Relaxed structures: In0.125Ga0.875As0.125Sb0.875/In0.5625Al0.4375As on GaSb(001)

Each layer is strained to the substrate's lattice, and an alloy is one quasirandom cell.

A superlattice of the two layers (Al11As27Ga21In16Sb21), relaxed in r2SCAN:
96
Lattice="8.6394 0 0 0 8.6394 0 0 0 35.2996" pbc="T T T"
Ga 8.627 4.329 0.714
Ga 4.329 4.325 0.765
In 0.067 8.625 0.758
Ga 4.259 8.63 0.844
Sb 2.145 4.304 2.242
As 2.235 0.015 2.293
Sb 6.494 4.332 2.287
Sb 6.418 8.63 2.362
Ga 2.168 2.072 3.733
Ga 2.179 6.568 3.664
Ga 6.492 2.177 3.832
Ga 6.475 6.464 3.841
Sb 0.03 2.139 5.346
Sb 4.305 2.152 5.307
Sb 0.058 6.499 5.262
Sb 4.271 6.484 5.276
Ga 4.275 4.333 6.795
Ga 0.045 4.364 6.83
Ga 4.294 8.622 6.821
Ga 0.023 8.591 6.866
Sb 6.45 4.426 8.293
Sb 6.455 8.529 8.324
Sb 2.191 4.343 8.392
Sb 2.18 8.622 8.413
Ga 2.183 2.176 9.887
In 6.464 2.16 9.904
Ga 2.259 6.47 9.975
Ga 6.351 6.477 9.981
Sb 8.638 6.424 11.388
Sb 4.216 2.145 11.531
Sb 0.107 2.218 11.474
As 4.288 6.493 11.453
Ga 4.289 4.436 12.891
Ga 0.026 4.348 12.984
Ga 4.213 8.527 12.971
In 0.114 8.612 13.111
Sb 6.453 4.334 14.433
Sb 2.187 4.362 14.493
Sb 6.347 8.626 14.536
As 2.307 8.595 14.581
Ga 2.239 2.08 15.933
Ga 6.404 2.185 16.003
Ga 6.444 6.454 16.007
Ga 2.221 6.556 16.009
Sb 0.016 2.112 17.402
Sb 0.002 6.525 17.44
Sb 4.301 2.236 17.598
Sb 4.34 6.4 17.584
In 0.004 4.315 19.109
In 8.61 0.002 19.237
Al 4.32 4.332 19.228
In 4.351 8.626 19.252
As 6.411 4.31 20.61
As 2.233 4.408 20.567
As 2.156 8.552 20.73
As 6.485 0.012 20.822
Al 6.471 2.222 22.028
Al 2.166 6.428 22.002
Al 6.475 6.422 21.995
In 2.169 2.212 22.067
As 4.325 6.371 23.299
As 8.635 6.36 23.291
As 4.443 2.262 23.443
As 8.518 2.27 23.428
Al 4.355 4.358 24.765
Al 8.604 4.356 24.766
In 4.36 8.595 24.772
In 8.595 8.596 24.777
As 2.161 4.326 26.009
As 6.479 4.441 26.126
As 2.167 0.006 26.218
As 6.467 8.536 26.34
In 2.179 2.231 27.638
In 6.464 2.228 27.639
In 2.178 6.422 27.631
Al 6.467 6.427 27.631
As 8.527 6.448 28.997
As -0.001 2.181 29.123
As 4.438 6.359 29.065
As 4.324 2.272 29.192
Al 4.36 4.358 30.542
In 4.358 8.594 30.53
In 8.594 8.593 30.539
In 8.584 4.359 30.599
As 2.28 4.449 31.891
As 2.16 8.518 31.99
As 6.341 4.327 32.062
As 6.471 8.635 32.127
In 2.205 2.196 33.297
Al 2.198 6.449 33.342
Al 6.434 2.172 33.379
Al 6.435 6.469 33.389
As 0.013 6.38 34.594
As 8.56 2.255 34.654
As 4.298 6.496 34.742
As 4.392 2.139 34.8
